Relaxed point defects in Bi4Ti3O12 (Pc)

Each is one defect in a periodic cell, named by the atoms that it adds and removes. Nearby atoms may have rearranged, and its site needn't be the most stable one. Unless it was free, the lattice is the bulk crystal's, which may come from another functional.

One interstitial Na atom (Bi32NaO96Ti24, charge +1), loosely relaxed in r2SCAN:
153
Lattice="-1.7897 0 10.78 -0.8949 -10.8207 5.39 15.8966 0 5.3994" pbc="T T T"
O 3.291 -0.052 2.263
Bi 1.705 -4.073 3.061
O 1.334 -1.738 3.486
Ti 3.609 -1.409 3.67
O 5.284 -0.954 4.047
Bi 9.156 -1.551 4.131
O -0.562 -5.626 4.677
O -0.515 -0.183 4.669
O 2.871 -5.313 4.895
O 3.221 -7.903 5.269
O 3.212 -2.512 5.264
O 7.543 -5.354 5.394
O 7.527 -2.665 5.378
Bi 1.276 -6.779 5.781
Bi 1.23 -1.363 5.776
O 0.855 -9.112 6.167
O 0.879 -3.742 6.2
Ti 3.241 -9.468 6.37
Bi 6.105 -6.646 6.404
Ti 3.244 -4.063 6.365
O 12.052 -2.538 6.365
Bi 6.111 -1.204 6.377
O 11.534 -5.119 6.699
O 4.954 -4.39 6.661
Bi 8.598 -3.933 6.829
O 15.272 -2.555 6.936
O -1.014 -10.629 7.354
O 9.56 -7.052 7.381
O -1.033 -5.184 7.374
O 9.523 -1.683 7.425
O 2.431 -5.496 7.59
O 2.363 -0.114 7.635
Ti 11.287 -6.736 7.659
Ti 11.254 -1.339 7.665
Bi 13.301 -4.037 7.758
O 2.726 -8.278 7.928
O 2.789 -2.91 7.958
O 7.254 -8.112 8.059
O 7.113 -5.448 8.095
O 7.064 -2.748 8.083
O 7.106 -0.022 8.073
O 13.418 -6.347 8.273
Ti 15.37 -1.368 8.333
O 13.431 -0.96 8.27
Bi 0.667 -9.436 8.4
Bi 0.813 -4.024 8.457
O 0.426 -7.076 8.877
O 0.423 -1.721 8.909
Ti 2.758 -6.717 9.045
Bi 6.035 -9.527 9.095
O 11.614 -8.272 9.059
Bi 5.647 -4.162 9.106
O 11.605 -2.864 9.065
Ti 2.799 -1.361 9.082
O 4.479 -6.495 9.376
O 11.064 -5.688 9.397
O 4.502 -1.038 9.397
O 11.081 -0.276 9.385
Na 3.464 -9.572 9.545
Bi 8.262 -6.803 9.52
Bi 8.167 -1.47 9.482
O 14.818 -8.28 9.612
O 14.844 -2.847 9.644
O 9.091 -9.104 10.124
O -1.474 -5.618 10.064
O 9.073 -3.735 10.116
O -1.442 -0.211 10.062
O 1.828 -10.731 10.328
O 1.971 -5.312 10.285
Ti 10.815 -9.48 10.356
Ti 10.808 -4.064 10.365
Bi 12.859 -1.375 10.448
Bi 12.844 -6.757 10.453
O 2.287 -7.946 10.646
O 2.339 -2.507 10.653
O 6.769 -10.786 10.802
O 6.727 -8.04 10.779
O 6.66 -5.356 10.771
O 6.63 -2.647 10.778
O 12.964 -9.865 10.951
Ti 14.896 -9.486 11
O 12.974 -4.45 10.953
Ti 14.933 -4.082 11.028
Bi 0.364 -6.777 11.153
Bi 0.373 -1.375 11.163
O -0.018 -3.709 11.581
O -0.034 -9.087 11.661
Ti 2.358 -4.077 11.746
O 11.169 -7.953 11.762
Bi 5.218 -6.646 11.788
O 11.173 -2.544 11.755
Bi 5.242 -1.214 11.798
O 3.966 -9.791 11.948
Ti 2.222 -9.474 11.878
O 4.065 -4.39 12.033
O 10.623 -10.542 12.085
O 10.627 -5.131 12.084
Bi 7.722 -3.929 12.204
Bi 7.787 -9.316 12.253
O 14.402 -7.972 12.34
O 14.393 -2.546 12.327
O -1.902 -10.608 12.777
O 8.644 -7.081 12.82
O -1.896 -5.202 12.763
O 8.654 -1.734 12.819
O 1.534 -5.529 12.978
Bi 12.406 -9.462 13.143
Ti 10.382 -6.738 13.06
Bi 12.421 -4.046 13.142
Ti 10.376 -1.337 13.05
O 1.904 -2.928 13.335
O 1.88 -8.339 13.407
O 6.405 -0.058 13.444
O 6.2 -8.151 13.457
O 6.197 -5.45 13.475
O 6.19 -2.748 13.483
O 12.526 -6.366 13.649
Ti 14.471 -6.737 13.718
Ti 14.466 -1.349 13.725
O 12.52 -0.959 13.652
Bi -0.141 -9.452 13.923
O -0.475 -7.121 14.285
O 10.74 -8.281 14.45
Bi 4.791 -9.547 14.516
Ti 1.901 -6.744 14.473
Bi 4.757 -4.157 14.503
O 10.722 -2.87 14.464
O 3.61 -6.455 14.787
O 10.184 -5.694 14.785
O 10.164 -0.278 14.773
Bi 7.283 -6.85 14.874
O 13.966 -8.267 15.036
O 13.921 -2.857 15.024
O 8.216 -9.11 15.474
O 8.186 -3.759 15.494
O 1.075 -10.729 15.708
Ti 9.95 -9.484 15.736
Bi 11.985 -6.767 15.845
Ti 9.926 -4.088 15.752
Bi 11.944 -1.377 15.838
O 5.762 -8.061 16.142
O 5.788 -10.747 16.153
O 12.088 -9.876 16.347
Ti 14.032 -9.477 16.432
O 12.077 -4.458 16.358
Ti 14.028 -4.071 16.413
O 10.289 -7.952 17.148
O 9.713 -10.541 17.463
O 3.161 -9.751 17.464
Bi 6.965 -9.311 17.515
O 13.455 -7.954 17.717
Bi 11.514 -9.452 18.536
Ti 13.573 -6.747 19.114

One interstitial Na atom (Bi32NaO96Ti24, charge -1), loosely relaxed in r2SCAN:
153
Lattice="-1.7897 0 10.78 -0.8949 -10.8207 5.39 15.8966 0 5.3994" pbc="T T T"
O 3.299 -0.052 2.234
Bi 1.749 -4.07 3.063
O 1.327 -1.734 3.461
Ti 3.611 -1.402 3.68
Bi 9.159 -1.559 4.129
O 5.305 -0.951 4.052
O -0.571 -5.645 4.682
O -0.518 -0.203 4.677
O 2.866 -5.318 4.868
O 3.2 -2.555 5.199
O 7.546 -5.348 5.39
O 7.527 -2.658 5.376
Bi 1.316 -6.782 5.78
Bi 1.264 -1.376 5.774
O 0.852 -9.126 6.148
O 0.871 -3.749 6.18
Ti 3.248 -9.477 6.382
Bi 6.096 -6.634 6.389
Ti 3.248 -4.076 6.378
O 12.061 -2.544 6.353
Bi 6.09 -1.189 6.361
O 11.537 -5.13 6.683
O 4.975 -4.404 6.662
Bi 8.597 -3.924 6.825
O 15.262 -2.55 6.917
O -1.025 -10.619 7.359
O 9.555 -7.062 7.379
O -1.043 -5.175 7.379
O 9.519 -1.69 7.422
O 2.437 -5.501 7.562
O 2.38 -0.116 7.608
Ti 11.287 -6.741 7.67
Ti 11.255 -1.346 7.677
Bi 13.299 -4.045 7.752
O 2.73 -8.261 7.871
O 2.784 -2.888 7.901
O 7.254 -8.117 8.062
O 7.119 -5.451 8.094
O 7.064 -2.755 8.085
O 7.107 -0.024 8.072
O 13.419 -6.352 8.267
Ti 15.372 -1.376 8.328
O 13.431 -0.961 8.265
Bi 0.672 -9.438 8.379
Bi 0.864 -4.02 8.464
O 0.423 -7.081 8.857
O 0.414 -1.721 8.889
O 11.618 -8.277 9.044
Bi 6.032 -9.527 9.092
Ti 2.766 -6.724 9.058
Bi 5.639 -4.175 9.093
O 11.612 -2.867 9.05
Ti 2.806 -1.35 9.091
O 4.503 -6.489 9.377
O 11.067 -5.689 9.38
O 4.525 -1.031 9.406
O 11.081 -0.274 9.37
Na 3.449 -9.572 9.495
Bi 8.26 -6.811 9.514
Bi 8.165 -1.481 9.478
O 14.821 -8.298 9.591
O 14.838 -2.862 9.628
O 9.087 -9.102 10.124
O -1.481 -5.641 10.071
O 9.068 -3.729 10.114
O -1.456 -0.236 10.07
O 1.836 -10.745 10.294
O 1.969 -5.31 10.256
Ti 10.816 -9.479 10.367
Bi 12.84 -6.756 10.449
Ti 10.807 -4.063 10.379
Bi 12.854 -1.375 10.447
O 2.299 -7.958 10.593
O 2.332 -2.542 10.589
O 6.767 -10.781 10.802
O 6.727 -8.041 10.779
O 6.663 -5.356 10.771
O 6.629 -2.643 10.78
O 12.968 -9.865 10.941
O 12.974 -4.458 10.941
Ti 14.899 -9.493 10.987
Ti 14.94 -4.09 11.026
Bi 0.405 -6.786 11.154
Bi 0.413 -1.386 11.16
O -0.031 -9.099 11.632
O -0.025 -3.717 11.555
O 11.175 -7.957 11.748
O 11.181 -2.548 11.743
Bi 5.2 -6.635 11.771
Ti 2.364 -4.087 11.756
Bi 5.224 -1.196 11.783
O 3.999 -9.802 11.931
Ti 2.239 -9.49 11.861
O 4.088 -4.403 12.036
O 10.631 -10.552 12.068
O 10.628 -5.143 12.064
Bi 7.726 -3.92 12.199
Bi 7.792 -9.31 12.256
O 14.406 -7.968 12.324
O 14.377 -2.541 12.31
O -1.902 -10.6 12.78
O 8.637 -7.092 12.823
O -1.903 -5.191 12.769
O 8.652 -1.742 12.819
O 1.545 -5.523 12.953
Bi 12.403 -9.468 13.14
Ti 10.382 -6.743 13.071
Bi 12.428 -4.046 13.137
Ti 10.379 -1.339 13.064
O 1.879 -8.305 13.34
O 1.894 -2.896 13.274
O 6.401 -0.062 13.446
O 6.201 -8.156 13.457
O 6.199 -5.455 13.474
O 6.192 -2.754 13.484
O 12.526 -6.372 13.64
O 12.52 -0.956 13.644
Ti 14.477 -6.738 13.71
Ti 14.473 -1.346 13.719
Bi -0.086 -9.44 13.916
O -0.477 -7.116 14.261
O 10.745 -8.286 14.437
Bi 4.785 -9.558 14.512
Ti 1.907 -6.748 14.477
Bi 4.746 -4.165 14.491
O 10.735 -2.871 14.452
O 3.634 -6.454 14.794
O 10.186 -5.692 14.77
O 10.167 -0.276 14.759
Bi 7.289 -6.859 14.87
O 13.965 -8.287 15.015
O 13.905 -2.877 15.004
O 8.21 -9.106 15.474
O 8.183 -3.754 15.492
O 1.075 -10.736 15.679
Ti 9.949 -9.483 15.747
Bi 11.984 -6.772 15.842
Ti 9.928 -4.086 15.762
Bi 11.95 -1.382 15.835
O 1.424 -7.938 15.988
O 5.761 -8.06 16.14
O 5.79 -10.744 16.153
O 12.091 -9.882 16.34
Ti 14.04 -9.485 16.424
O 12.078 -4.469 16.351
Ti 14.035 -4.08 16.408
O 10.297 -7.957 17.135
O 9.717 -10.549 17.446
O 3.185 -9.764 17.456
Bi 6.961 -9.302 17.514
O 13.453 -7.948 17.699
Bi 11.516 -9.45 18.53
Ti 13.583 -6.748 19.107

One interstitial Na atom (Bi32NaO96Ti24, atomic moments summing to 0.9 μB), loosely relaxed in r2SCAN:
153
Lattice="-1.7897 0 10.78 -0.8949 -10.8207 5.39 15.8966 0 5.3994" pbc="T T T"
O 3.287 -0.056 2.243
Bi 1.729 -4.074 3.072
O 1.328 -1.738 3.476
Ti 3.608 -1.405 3.682
Bi 9.148 -1.549 4.133
O 5.292 -0.949 4.056
O -0.574 -5.632 4.683
O -0.52 -0.188 4.674
O 2.863 -5.311 4.88
O 3.201 -2.528 5.234
O 7.547 -5.35 5.396
O 7.527 -2.658 5.38
Bi 1.297 -6.775 5.791
Bi 1.247 -1.367 5.784
O 0.85 -9.113 6.162
O 0.873 -3.747 6.194
Ti 3.245 -9.471 6.385
Bi 6.097 -6.635 6.394
Ti 3.245 -4.07 6.382
O 12.052 -2.538 6.368
Bi 6.093 -1.19 6.368
O 11.531 -5.12 6.7
O 4.966 -4.4 6.668
Bi 8.588 -3.927 6.829
O 15.263 -2.556 6.934
O -1.022 -10.626 7.358
O 9.564 -7.055 7.386
O -1.044 -5.179 7.38
O 9.525 -1.682 7.427
O 2.432 -5.502 7.573
O 2.362 -0.118 7.62
Ti 11.291 -6.735 7.663
Ti 11.256 -1.339 7.669
Bi 13.304 -4.04 7.758
O 2.725 -8.28 7.906
O 2.782 -2.902 7.929
O 7.258 -8.114 8.062
O 7.117 -5.447 8.099
O 7.064 -2.751 8.088
O 7.107 -0.021 8.076
O 13.414 -6.345 8.276
Ti 15.374 -1.37 8.336
O 13.429 -0.96 8.273
Bi 0.674 -9.439 8.401
Bi 0.843 -4.023 8.471
O 0.421 -7.078 8.869
O 0.417 -1.722 8.902
Bi 6.027 -9.525 9.09
O 11.616 -8.272 9.062
Ti 2.762 -6.72 9.064
Bi 5.638 -4.166 9.1
O 11.604 -2.864 9.066
Ti 2.798 -1.353 9.096
O 4.495 -6.49 9.384
O 11.061 -5.687 9.398
O 4.512 -1.028 9.411
O 11.079 -0.275 9.387
Na 3.459 -9.568 9.54
Bi 8.255 -6.805 9.521
Bi 8.156 -1.474 9.483
O 14.808 -8.281 9.612
O 14.835 -2.85 9.645
O 9.096 -9.104 10.126
O -1.483 -5.627 10.072
O 9.076 -3.733 10.119
O -1.45 -0.217 10.067
O 1.825 -10.736 10.304
O 1.968 -5.307 10.268
Ti 10.819 -9.479 10.361
Ti 10.81 -4.064 10.37
Bi 12.849 -6.756 10.454
Bi 12.861 -1.375 10.451
O 2.292 -7.946 10.62
O 2.331 -2.52 10.624
O 6.765 -10.782 10.802
O 6.728 -8.038 10.78
O 6.662 -5.354 10.775
O 6.629 -2.642 10.783
O 12.964 -9.867 10.955
Ti 14.901 -9.488 11
O 12.97 -4.452 10.955
Ti 14.937 -4.085 11.034
Bi 0.39 -6.779 11.162
Bi 0.394 -1.378 11.17
O -0.035 -9.089 11.649
O -0.023 -3.715 11.573
O 11.171 -7.953 11.765
Bi 5.205 -6.64 11.781
Ti 2.36 -4.082 11.761
O 11.172 -2.543 11.758
Bi 5.228 -1.201 11.787
O 3.982 -9.801 11.949
Ti 2.225 -9.483 11.88
O 4.08 -4.4 12.043
O 10.622 -10.543 12.088
O 10.623 -5.133 12.085
Bi 7.715 -3.922 12.207
Bi 7.78 -9.315 12.253
O 14.393 -7.973 12.341
O 14.381 -2.544 12.326
O -1.906 -10.605 12.78
O 8.647 -7.084 12.826
O -1.905 -5.196 12.77
O 8.657 -1.732 12.823
O 1.536 -5.526 12.964
Bi 12.409 -9.463 13.145
Ti 10.384 -6.738 13.065
Bi 12.428 -4.046 13.143
Ti 10.379 -1.335 13.056
O 1.895 -2.911 13.309
O 1.872 -8.32 13.377
O 6.403 -0.056 13.446
O 6.205 -8.154 13.461
O 6.201 -5.449 13.477
O 6.191 -2.749 13.488
Ti 14.476 -6.736 13.721
O 12.521 -6.364 13.652
Ti 14.473 -1.347 13.728
O 12.519 -0.957 13.655
Bi -0.114 -9.446 13.928
O -0.48 -7.116 14.278
Bi 4.779 -9.55 14.509
O 10.74 -8.281 14.454
Ti 1.904 -6.744 14.484
Bi 4.748 -4.163 14.498
O 10.724 -2.87 14.465
O 3.626 -6.452 14.798
O 10.181 -5.694 14.787
O 10.164 -0.277 14.776
Bi 7.279 -6.849 14.876
O 13.954 -8.271 15.034
O 13.911 -2.862 15.023
O 8.219 -9.111 15.476
O 8.19 -3.754 15.495
O 1.067 -10.726 15.693
Ti 9.952 -9.484 15.741
Bi 11.991 -6.767 15.846
Ti 9.928 -4.088 15.755
Bi 11.951 -1.377 15.838
O 1.423 -7.915 16.026
O 5.765 -8.06 16.144
O 5.789 -10.743 16.152
O 12.087 -9.881 16.351
Ti 14.038 -9.48 16.434
O 12.074 -4.461 16.361
Ti 14.033 -4.074 16.417
O 10.29 -7.953 17.151
O 9.711 -10.542 17.464
O 3.175 -9.76 17.463
Bi 6.959 -9.308 17.518
O 13.446 -7.954 17.718
Bi 11.519 -9.45 18.538
Ti 13.579 -6.746 19.117
